Relaxed structures from a DFT study of an O vacancy near the interface of monoclinic HfO2(001) on amorphous SiO2

They can include metastable forms and reference structures, such as a clean host or a free molecule. Learned potentials proposed many of the starting structures, and made any amorphous part.

A periodic cell (Hf50O177Si39), relaxed in r2SCAN:
266
Lattice="11.4649 0 0 0.1224 11.5557 0 0 0 26.6217" pbc="T T T"
O 0.535 4.074 0.048
O 10.492 1.829 0.103
O 2.877 8.634 0.084
O 7.937 8.836 0.116
O 3.449 11.313 0.086
O 1.164 6.726 0.194
O 6.147 4.156 0.3
O 2.776 2.288 0.508
O 9.65 5.288 0.535
O 0.586 9.306 0.504
O 7.45 0.249 0.618
Hf 5.676 11.4 0.692
O 5.452 7.008 0.757
Hf 3.541 6.774 0.956
Hf 9.995 9.012 0.977
Hf 0.779 2.226 1.221
Hf 7.756 4.485 1.238
Hf 9.121 0.782 1.401
Hf 4.725 3.185 1.387
Hf 2.406 10.091 1.545
Hf 0.133 5.577 1.581
O 3.609 4.888 1.749
Hf 6.822 7.981 1.678
O 1.192 0.308 1.774
O 8.309 2.683 1.806
O 5.858 9.723 1.891
O 10.632 7.349 2.001
O 5.473 1.439 2.363
O 10.129 10.684 2.396
O 0.913 3.767 2.541
O 7.748 6.158 2.46
O 3.291 8.351 2.56
O 10.815 1.739 2.742
O 8.614 8.662 2.725
O 6.296 4.014 2.822
O 1.684 6.27 2.81
O 3.858 10.961 2.776
O 3.543 2.845 3.235
O 10.331 5.11 3.234
O 8.138 0.551 3.282
O 1.244 9.728 3.264
O 5.89 7.574 3.497
Hf 7.141 2.287 3.69
Hf 2.618 4.612 3.697
Hf 9.495 6.964 3.712
Hf 4.838 9.345 3.748
Hf 0.336 11.551 3.655
Hf 3.974 1.046 4.034
Hf 1.772 7.928 4.123
Hf 8.667 10.296 4.098
Hf 10.86 3.346 4.156
Hf 6.319 5.681 4.173
O 1.938 0.771 4.416
O 8.855 3.026 4.508
O 4.321 5.385 4.47
O 6.655 10.022 4.461
O 11.229 7.55 4.562
O 5.866 1.307 5.037
O 10.548 10.545 5.043
O 1.311 3.625 5.098
O 8.222 5.919 5.115
O 3.644 8.241 5.149
O 11.152 1.46 5.346
O 6.599 3.77 5.39
O 2.06 6.068 5.408
O 8.951 8.379 5.376
O 4.375 10.717 5.352
O 3.597 2.03 5.916
O 1.361 8.974 5.911
O 8.281 11.295 5.927
O 10.497 4.372 5.961
O 5.955 6.582 6.053
Hf 1.593 1.724 6.294
Hf 10.852 8.608 6.343
Hf 6.282 10.95 6.305
Hf 8.48 4.042 6.35
Hf 3.924 6.345 6.373
Hf 9.906 0.405 6.714
Hf 5.319 2.737 6.726
Hf 3.105 9.645 6.739
Hf 0.775 5.048 6.786
Hf 7.699 7.336 6.789
O 8.978 2.228 7.144
O 4.36 4.517 7.131
O 6.719 9.115 7.109
O 2.153 11.445 7.067
O 11.312 6.841 7.23
O 10.879 10.266 7.64
O 6.212 1.035 7.664
O 1.657 3.338 7.705
O 4 7.955 7.745
O 8.576 5.64 7.767
O 4.781 10.508 7.944
O 0.103 1.27 7.967
O 7.018 3.613 7.998
O 2.444 5.917 8.033
O 9.348 8.179 8.038
O 8.811 0.061 8.52
O 1.993 9.28 8.491
O 4.287 2.417 8.576
O 11.158 4.686 8.626
O 6.67 7.022 8.678
Hf 7.915 1.86 8.913
Hf 5.648 8.782 8.949
Hf 1.084 11.089 8.891
Hf 3.32 4.205 8.979
Hf 10.232 6.495 9.068
Hf 4.7 0.576 9.301
Hf 0.182 2.874 9.389
Hf 7.104 5.194 9.433
Hf 2.492 7.548 9.449
Hf 9.355 9.814 9.355
O 2.715 0.183 9.725
O 7.368 9.512 9.755
O 9.645 2.396 9.896
O 5.1 4.886 9.854
O 0.521 7.103 9.913
O 11.227 10.107 10.193
O 6.587 0.825 10.259
O 2.032 3.186 10.287
O 4.42 7.67 10.327
O 8.974 5.346 10.392
O 7.333 3.281 10.537
O 5.103 10.206 10.533
O 0.489 0.953 10.57
O 2.819 5.596 10.62
O 9.671 7.896 10.74
O 4.319 1.52 11.141
O 2.084 8.905 11.09
O 8.957 10.936 11.145
O 11.261 3.848 11.266
O 6.728 6.133 11.512
Hf 2.342 1.073 11.601
Hf 9.224 3.624 11.586
Hf 4.71 5.973 11.586
Hf 7.038 10.439 11.617
Hf 0.105 8.24 11.698
Hf 6.139 2.187 11.805
Hf 10.744 11.512 11.823
Hf 3.741 9.667 11.923
Hf 1.578 4.557 12.016
Hf 8.411 7.033 12.4
O 7.538 8.777 12.438
O 5.022 3.85 12.457
O 1.458 6.883 12.533
O 11.027 9.829 12.715
O 9.683 1.594 12.841
O 7.212 0.64 12.895
O 2.56 2.868 12.851
O 7.651 3.036 13.041
O 3.94 7.842 12.98
O 0.84 0.569 13.116
O 9.373 4.931 13.092
O 5.358 10.58 13.063
O 3.329 5.445 13.224
O 10.488 7.075 13.188
Si 4.013 3.136 13.535
Si 2.717 6.924 13.547
O 0.504 4.784 13.649
O 4.807 1.639 13.655
Si 8.274 1.664 13.654
Si 10.612 5.579 13.937
O 1.666 9.786 14.237
Si 5.02 0.09 14.263
O 8.074 6.908 14.378
Si 0.863 11.235 14.457
O 3.909 3.6 15.037
O 10.799 11.014 14.999
O 2.283 7.355 15.057
O 3.891 11.1 15.082
O 8.209 1.647 15.278
O 6.141 0.21 15.405
O 10.43 5.386 15.541
Si 1.632 8.76 15.524
O 8.962 9.118 15.534
O 1.482 0.351 15.754
Si 8.236 7.665 15.773
O 11.54 8.658 15.925
Si 10.355 9.782 15.975
Si 6.895 1.367 16.236
Si 2.892 11.1 16.338
O 5.996 2.719 16.407
O 6.78 7.855 16.427
Si 4.615 3.584 16.476
O 2.478 9.554 16.673
O 4.822 5.143 16.825
O 9.059 6.918 16.984
Si 10.278 5.864 17.075
O 3.526 2.936 17.469
O 10.245 10.357 17.466
O 3.401 0.286 17.609
O 0.179 6.582 17.57
O 7.208 0.782 17.709
O 4.582 7.704 17.664
Si 6.089 8.318 17.793
O 6.313 9.908 17.869
Si 4.219 6.143 17.951
O 2.638 5.971 18.118
O 10.029 4.705 18.226
Si 3.084 1.687 18.375
O 1.51 1.721 18.704
Si 7.038 11.079 18.718
Si 1.227 6.372 18.774
Si 10.079 10.588 19.044
O 6.662 7.709 19.199
O 4.973 5.682 19.303
O 10.748 0.378 19.442
O 8.481 10.675 19.357
O 1.382 7.727 19.625
O 4.002 1.752 19.686
Si 10.721 4.396 19.694
O 0.668 5.194 19.73
Si 0.386 1.479 19.852
O 10.777 9.375 19.869
O 5.959 11.386 19.88
O 11.018 2.844 19.989
Si 6.155 6.451 20.081
O 7.397 5.469 20.337
O 1.83 10.149 20.445
Si 0.751 8.927 20.477
Si 4.832 0.799 20.688
O 9.81 4.878 20.945
O 1.182 1.018 21.21
O 5.853 1.723 21.517
O 5.494 6.843 21.519
O 3.683 0.014 21.555
Si 8.341 5.022 21.572
Si 2.201 11.255 21.588
O 5.234 4.204 21.984
O 0.556 8.492 22.031
O 7.762 3.598 22.157
Si 6.258 3.01 22.38
Si 5.041 5.704 22.58
O 8.301 6.188 22.721
O 1.718 10.614 23.021
O 3.544 5.83 23.107
Si 0.749 9.332 23.4
O 6.064 2.482 23.909
O 6 5.81 23.88
O 10.774 9.803 23.944
Si 7.387 6.592 24.018
O 10.122 0.69 24.327
O 7.102 8.155 24.271
O 11.239 2.972 24.411
O 1.698 4.682 24.351
O 8.275 10.399 24.497
O 3.533 1.421 24.584
Si 3.21 5.171 24.56
O 1.336 8.399 24.583
O 10.695 5.485 24.756
Si 9.804 10.753 24.8
Si 4.807 2.426 24.903
O 4.128 3.881 24.931
Si 0.327 4.349 25.061
Si 11.09 1.599 25.203
O 8.133 6.013 25.342
Si 7.267 9.408 25.303
O 1.125 1.051 25.662
O 3.444 6.215 25.712
O 5.935 10.194 25.722
Si 9.684 6.205 25.786
Si 2.758 1.082 25.972
O 10.135 7.717 26.001
Si 1.378 8.21 26.184
O 5.215 1.823 26.372
O 9.972 10.756 26.418

A periodic cell (Hf50O177Si39, charge +1, net moment 1 μB), relaxed in r2SCAN:
266
Lattice="11.4649 0 0 0.1224 11.5557 0 0 0 26.6217" pbc="T T T"
O 0.533 4.076 0.048
O 10.485 1.834 0.101
O 2.877 8.637 0.084
O 7.934 8.841 0.118
O 3.44 11.314 0.091
O 1.168 6.729 0.202
O 6.131 4.156 0.303
O 2.773 2.288 0.513
O 9.647 5.289 0.543
O 0.585 9.306 0.502
O 7.444 0.25 0.623
Hf 5.671 11.399 0.676
O 5.457 7.005 0.753
Hf 3.546 6.774 0.937
Hf 9.992 9.014 0.97
Hf 0.774 2.23 1.216
Hf 7.745 4.491 1.231
Hf 9.117 0.786 1.395
Hf 4.71 3.185 1.382
Hf 2.398 10.091 1.541
Hf 0.129 5.58 1.577
Hf 6.819 7.987 1.674
O 1.183 0.309 1.779
O 8.296 2.687 1.808
O 3.599 4.896 1.757
O 5.844 9.724 1.891
O 10.629 7.353 2.007
O 5.464 1.446 2.371
O 10.123 10.689 2.4
O 0.906 3.769 2.544
O 7.743 6.161 2.463
O 3.281 8.351 2.566
O 10.807 1.745 2.742
O 8.608 8.666 2.727
O 6.287 4.022 2.824
O 1.666 6.27 2.829
O 3.845 10.963 2.783
O 3.529 2.845 3.237
O 10.325 5.113 3.24
O 8.133 0.555 3.286
O 1.235 9.728 3.269
O 5.881 7.574 3.499
Hf 0.327 11.551 3.648
Hf 7.131 2.289 3.678
Hf 2.611 4.614 3.694
Hf 9.489 6.964 3.704
Hf 4.827 9.343 3.741
Hf 3.965 1.047 4.027
Hf 10.851 3.349 4.149
Hf 1.764 7.929 4.121
Hf 8.66 10.299 4.088
Hf 6.31 5.684 4.166
O 1.929 0.773 4.424
O 8.845 3.034 4.509
O 4.313 5.383 4.484
O 6.646 10.026 4.459
O 11.221 7.551 4.571
O 5.856 1.304 5.043
O 10.537 10.542 5.048
O 1.301 3.626 5.109
O 8.21 5.919 5.12
O 3.639 8.236 5.162
O 11.14 1.461 5.344
O 6.585 3.768 5.393
O 2.052 6.069 5.425
O 8.939 8.377 5.38
O 4.362 10.712 5.354
O 3.588 2.036 5.922
O 1.355 8.978 5.922
O 8.271 11.295 5.931
O 10.489 4.375 5.97
O 5.949 6.581 6.063
Hf 1.584 1.729 6.283
Hf 8.47 4.048 6.339
Hf 10.844 8.613 6.335
Hf 6.273 10.956 6.288
Hf 3.921 6.346 6.372
Hf 9.895 0.41 6.702
Hf 5.312 2.735 6.719
Hf 3.1 9.643 6.738
Hf 0.763 5.056 6.782
Hf 7.694 7.337 6.781
O 8.963 2.231 7.14
O 6.706 9.116 7.106
O 2.149 11.446 7.076
O 4.347 4.514 7.152
O 11.308 6.849 7.243
O 10.874 10.272 7.646
O 6.204 1.038 7.669
O 1.647 3.35 7.729
O 8.568 5.647 7.777
O 3.995 7.95 7.773
O 4.772 10.513 7.939
O 0.094 1.281 7.957
O 7.007 3.62 7.998
O 9.341 8.184 8.041
O 2.437 5.922 8.051
O 8.815 0.073 8.527
O 1.988 9.278 8.513
O 4.273 2.408 8.586
O 11.152 4.701 8.64
O 6.653 7.026 8.695
Hf 7.902 1.866 8.9
Hf 5.659 8.795 8.928
Hf 1.069 11.091 8.874
Hf 3.31 4.194 8.969
Hf 10.222 6.506 9.068
Hf 4.702 0.567 9.293
Hf 9.364 9.823 9.345
Hf 0.148 2.878 9.369
Hf 7.1 5.194 9.425
Hf 2.473 7.542 9.44
O 2.703 0.162 9.749
O 7.379 9.528 9.736
O 9.629 2.425 9.882
O 5.087 4.901 9.851
O 0.52 7.112 9.929
O 11.235 10.109 10.201
O 6.58 0.824 10.262
O 2.038 3.086 10.324
O 8.961 5.356 10.401
O 4.376 7.752 10.416
O 0.449 0.976 10.544
O 7.315 3.285 10.539
O 5.122 10.203 10.512
O 2.808 5.558 10.628
O 9.667 7.9 10.752
O 4.308 1.502 11.146
O 2.078 8.924 11.144
O 8.962 10.932 11.147
O 11.262 3.845 11.268
Hf 2.298 1.213 11.504
O 6.71 6.119 11.533
Hf 9.211 3.634 11.583
Hf 4.711 5.905 11.613
Hf 7.042 10.446 11.598
Hf 0.095 8.227 11.722
Hf 6.14 2.173 11.809
Hf 10.743 11.497 11.824
Hf 3.83 9.451 11.877
Hf 1.55 4.57 12.043
Hf 8.398 7.036 12.402
O 7.475 8.762 12.411
O 5.016 3.844 12.461
O 1.481 6.868 12.547
O 11.021 9.819 12.723
O 9.696 1.573 12.848
O 7.21 0.625 12.898
O 2.551 2.874 12.854
O 0.935 0.512 13.049
O 7.66 3.015 13.03
O 3.996 7.741 13.002
O 5.306 10.592 13.021
O 9.358 4.932 13.097
O 10.492 7.067 13.187
O 3.312 5.39 13.258
O 4.813 1.639 13.641
Si 4.005 3.132 13.55
Si 2.723 6.875 13.582
Si 8.284 1.646 13.656
O 0.486 4.787 13.667
Si 10.588 5.58 13.958
O 1.703 9.776 14.214
Si 5.035 0.089 14.252
O 8.1 6.937 14.377
Si 0.905 11.228 14.431
O 10.835 11.033 14.961
O 3.886 11.119 15.046
O 3.883 3.556 15.058
O 2.308 7.357 15.073
O 8.213 1.634 15.276
O 6.154 0.193 15.392
Si 1.658 8.772 15.525
O 8.988 9.149 15.515
O 10.41 5.386 15.555
O 1.502 0.365 15.724
Si 8.261 7.698 15.777
O 0.099 8.684 15.912
Si 10.381 9.814 15.961
Si 6.897 1.355 16.237
Si 2.913 11.124 16.325
O 5.996 2.707 16.388
O 6.801 7.878 16.417
Si 4.621 3.58 16.487
O 2.504 9.577 16.66
O 4.828 5.147 16.79
O 9.091 6.962 16.986
Si 10.289 5.884 17.092
O 10.274 10.403 17.443
O 3.548 2.961 17.511
O 3.435 0.316 17.581
O 0.208 6.585 17.556
O 4.599 7.699 17.649
O 7.203 0.778 17.708
Si 6.103 8.319 17.792
Si 4.239 6.138 17.938
O 6.313 9.909 17.871
O 2.659 5.969 18.116
O 10.032 4.733 18.244
Si 3.104 1.693 18.391
O 1.529 1.706 18.706
Si 7.046 11.073 18.724
Si 1.25 6.378 18.772
Si 10.099 10.599 19.031
O 6.68 7.701 19.19
O 5.011 5.662 19.273
O 8.499 10.668 19.336
O 10.758 0.387 19.451
O 1.408 7.735 19.616
O 4.02 1.732 19.7
Si 10.736 4.408 19.706
O 0.682 5.208 19.731
O 10.8 9.375 19.833
Si 0.403 1.483 19.858
O 5.978 11.373 19.895
O 11.042 2.854 19.98
Si 6.175 6.441 20.072
O 7.421 5.468 20.343
O 1.842 10.157 20.446
Si 0.767 8.934 20.467
Si 4.85 0.785 20.706
O 9.829 4.876 20.965
O 1.199 1.024 21.216
O 5.872 1.71 21.53
O 5.493 6.83 21.501
O 3.696 0.006 21.573
Si 8.356 5.019 21.583
Si 2.212 11.256 21.595
O 5.243 4.193 21.979
O 0.553 8.5 22.02
O 7.773 3.596 22.167
Si 6.27 3.005 22.385
Si 5.044 5.695 22.566
O 8.31 6.184 22.734
O 1.719 10.614 23.025
O 3.546 5.818 23.095
Si 0.748 9.332 23.395
O 6.067 2.486 23.917
O 5.996 5.809 23.872
O 10.775 9.8 23.949
Si 7.384 6.586 24.02
O 10.12 0.691 24.326
O 7.103 8.15 24.275
O 11.236 2.975 24.41
O 1.694 4.689 24.351
Si 3.21 5.169 24.549
O 8.274 10.399 24.497
O 3.53 1.419 24.585
O 1.333 8.393 24.579
O 10.688 5.486 24.761
Si 9.803 10.754 24.797
Si 4.804 2.425 24.901
O 4.12 3.878 24.937
Si 0.323 4.351 25.058
Si 11.084 1.602 25.2
Si 7.267 9.405 25.298
O 8.122 6.008 25.355
O 1.119 1.06 25.672
O 3.446 6.216 25.701
O 5.933 10.191 25.719
Si 9.676 6.201 25.789
Si 2.754 1.084 25.972
O 10.129 7.713 26.008
Si 1.377 8.21 26.179
O 5.208 1.82 26.374
O 9.968 10.76 26.419

A periodic cell (Hf50O177Si39, charge +2), relaxed in r2SCAN:
266
Lattice="11.4649 0 0 0.1224 11.5557 0 0 0 26.6217" pbc="T T T"
O 0.532 4.081 0.044
O 10.479 1.84 0.098
O 2.879 8.641 0.083
O 7.933 8.85 0.119
O 3.434 11.317 0.095
O 1.175 6.734 0.206
O 6.115 4.158 0.304
O 2.771 2.291 0.513
O 9.644 5.29 0.55
O 0.585 9.309 0.497
O 7.44 0.254 0.628
O 5.467 7.004 0.748
Hf 5.668 11.4 0.659
Hf 3.554 6.778 0.915
Hf 9.992 9.019 0.961
Hf 0.77 2.236 1.207
Hf 7.735 4.498 1.222
Hf 9.114 0.792 1.388
Hf 4.696 3.187 1.375
Hf 2.391 10.094 1.537
Hf 0.127 5.585 1.57
Hf 6.818 7.997 1.669
O 1.179 0.314 1.786
O 8.285 2.693 1.809
O 3.59 4.906 1.761
O 5.83 9.727 1.89
O 10.629 7.361 2.013
O 5.457 1.455 2.378
O 10.117 10.696 2.405
O 0.898 3.774 2.541
O 7.74 6.167 2.465
O 3.273 8.352 2.57
O 10.802 1.752 2.741
O 8.605 8.673 2.729
O 6.28 4.032 2.825
O 1.647 6.273 2.846
O 3.832 10.966 2.791
O 3.51 2.844 3.233
O 10.32 5.118 3.244
O 8.129 0.562 3.29
O 1.224 9.729 3.27
O 5.874 7.577 3.499
Hf 0.319 11.552 3.641
Hf 7.121 2.292 3.667
Hf 2.604 4.618 3.685
Hf 9.487 6.967 3.695
Hf 4.817 9.345 3.735
Hf 3.957 1.051 4.02
Hf 10.843 3.353 4.138
Hf 1.759 7.935 4.118
Hf 8.655 10.305 4.082
Hf 6.305 5.689 4.155
O 1.922 0.764 4.442
O 8.836 3.042 4.51
O 4.307 5.385 4.491
O 6.639 10.034 4.456
O 11.217 7.553 4.584
O 5.846 1.302 5.05
O 1.289 3.629 5.109
O 8.203 5.919 5.122
O 10.529 10.543 5.057
O 3.633 8.234 5.174
O 11.129 1.464 5.344
O 6.57 3.766 5.396
O 2.047 6.074 5.436
O 8.933 8.377 5.383
O 4.35 10.71 5.359
O 3.579 2.053 5.918
O 1.352 8.998 5.931
O 8.263 11.296 5.939
O 10.481 4.38 5.977
O 5.947 6.583 6.066
Hf 1.576 1.738 6.274
Hf 8.46 4.051 6.329
Hf 10.839 8.623 6.328
Hf 6.265 10.964 6.274
Hf 3.923 6.354 6.36
Hf 9.886 0.418 6.696
Hf 5.303 2.731 6.712
Hf 3.097 9.648 6.742
Hf 0.749 5.069 6.768
Hf 7.699 7.331 6.769
O 8.947 2.232 7.141
O 6.7 9.112 7.096
O 2.172 11.465 7.121
O 4.343 4.517 7.165
O 11.312 6.868 7.261
O 6.188 1.043 7.679
O 1.629 3.372 7.729
O 10.875 10.281 7.662
O 8.57 5.652 7.783
O 3.996 7.952 7.79
O 0.087 1.292 7.945
O 4.768 10.518 7.937
O 6.994 3.625 8
O 9.336 8.194 8.046
O 2.436 5.937 8.061
O 8.822 0.088 8.543
O 1.989 9.274 8.544
O 4.227 2.384 8.595
O 11.143 4.731 8.648
O 6.649 7.019 8.704
Hf 7.875 1.866 8.89
Hf 3.306 4.199 8.947
Hf 5.682 8.797 8.896
Hf 1.06 11.094 8.874
Hf 10.217 6.527 9.069
Hf 4.68 0.546 9.297
Hf 0.084 2.895 9.335
Hf 9.382 9.831 9.341
Hf 7.096 5.188 9.42
Hf 2.476 7.524 9.426
O 7.395 9.552 9.707
O 2.684 0.1 9.855
O 9.592 2.468 9.862
O 5.082 4.866 9.861
O 0.537 7.136 9.956
O 11.259 10.098 10.224
O 6.543 0.815 10.269
O 1.996 3.092 10.312
O 8.947 5.367 10.407
O 4.399 7.717 10.448
O 0.39 1.009 10.51
O 5.126 10.167 10.486
O 7.285 3.273 10.551
O 2.81 5.541 10.642
O 9.67 7.913 10.767
O 4.266 1.479 11.17
O 2.152 8.983 11.235
O 8.972 10.916 11.159
O 11.242 3.836 11.277
Hf 2.237 1.379 11.403
Hf 9.187 3.65 11.587
O 6.702 6.076 11.557
Hf 7.037 10.451 11.564
Hf 4.721 5.797 11.652
Hf 6.128 2.153 11.827
Hf 0.102 8.23 11.751
Hf 10.75 11.483 11.831
Hf 3.958 9.211 11.858
Hf 1.507 4.611 12.065
Hf 8.382 7.044 12.395
O 7.358 8.733 12.36
O 4.999 3.807 12.502
O 1.516 6.874 12.571
O 11.022 9.815 12.746
O 7.2 0.609 12.89
O 9.706 1.545 12.853
O 2.51 2.898 12.853
O 1.076 0.429 12.96
O 7.662 2.99 13.028
O 4.083 7.585 13.04
O 5.21 10.613 12.96
O 9.319 4.956 13.1
O 10.496 7.069 13.17
O 3.267 5.311 13.3
Si 3.957 3.108 13.585
Si 2.739 6.813 13.633
O 4.745 1.602 13.657
Si 8.289 1.621 13.658
O 0.446 4.807 13.679
Si 10.546 5.597 13.976
O 1.753 9.745 14.206
Si 5.018 0.055 14.258
O 8.14 7.007 14.369
Si 0.991 11.217 14.393
O 10.92 11.065 14.936
O 3.827 3.504 15.095
O 2.342 7.348 15.101
O 3.951 10.984 15.099
O 6.179 0.182 15.347
O 8.226 1.615 15.273
Si 1.663 8.761 15.535
O 9.003 9.227 15.5
O 1.603 0.395 15.649
O 10.374 5.404 15.567
Si 8.293 7.767 15.777
O 11.556 8.677 15.857
Si 10.419 9.856 15.937
Si 6.897 1.342 16.224
O 5.992 2.693 16.349
Si 2.939 11.107 16.344
O 6.826 7.917 16.403
Si 4.619 3.564 16.499
O 2.45 9.586 16.695
O 4.829 5.139 16.756
O 9.135 7.044 16.983
Si 10.297 5.925 17.106
O 10.349 10.447 17.419
O 0.242 6.595 17.538
O 3.456 0.319 17.584
O 3.58 2.963 17.559
O 4.616 7.688 17.62
O 7.185 0.773 17.697
Si 6.111 8.323 17.784
Si 4.259 6.128 17.921
O 6.288 9.917 17.873
O 2.68 5.965 18.116
O 10.027 4.784 18.259
Si 3.119 1.684 18.416
O 1.54 1.689 18.705
Si 7.049 11.067 18.721
Si 1.272 6.386 18.769
Si 10.124 10.608 19.011
O 5.05 5.646 19.24
O 6.693 7.699 19.174
O 8.518 10.652 19.282
O 10.758 0.397 19.469
O 1.433 7.745 19.609
O 4.029 1.709 19.725
Si 10.746 4.426 19.711
O 0.692 5.225 19.729
O 10.821 9.375 19.801
Si 0.412 1.49 19.863
O 6.007 11.367 19.913
O 11.06 2.87 19.959
Si 6.195 6.435 20.058
O 7.445 5.476 20.346
O 1.852 10.168 20.446
Si 0.781 8.941 20.457
Si 4.869 0.768 20.729
O 9.847 4.876 20.982
O 1.214 1.035 21.22
O 5.888 1.698 21.55
O 5.491 6.821 21.478
Si 8.37 5.019 21.592
Si 2.221 11.261 21.602
O 3.833 11.548 21.593
O 5.252 4.186 21.969
O 0.551 8.51 22.009
O 7.783 3.598 22.173
Si 6.281 3.004 22.389
Si 5.046 5.689 22.549
O 8.318 6.181 22.747
O 1.717 10.618 23.028
O 3.547 5.809 23.079
Si 0.748 9.334 23.389
O 6.07 2.498 23.926
O 5.992 5.81 23.861
Si 7.381 6.582 24.023
O 10.776 9.798 23.955
O 10.12 0.692 24.323
O 1.687 4.708 24.347
O 7.104 8.146 24.279
O 11.24 2.977 24.405
Si 3.209 5.171 24.535
O 8.273 10.402 24.497
O 3.53 1.417 24.585
O 1.333 8.392 24.574
O 10.677 5.484 24.762
Si 9.803 10.756 24.794
Si 4.801 2.428 24.898
O 4.107 3.876 24.941
Si 0.321 4.356 25.052
Si 11.082 1.607 25.195
Si 7.267 9.405 25.292
O 8.109 6.005 25.367
O 1.115 1.066 25.68
O 3.453 6.222 25.687
O 5.932 10.191 25.716
Si 9.666 6.198 25.791
Si 2.751 1.086 25.969
O 10.124 7.709 26.015
Si 1.379 8.213 26.172
O 5.202 1.82 26.375
O 9.965 10.766 26.42
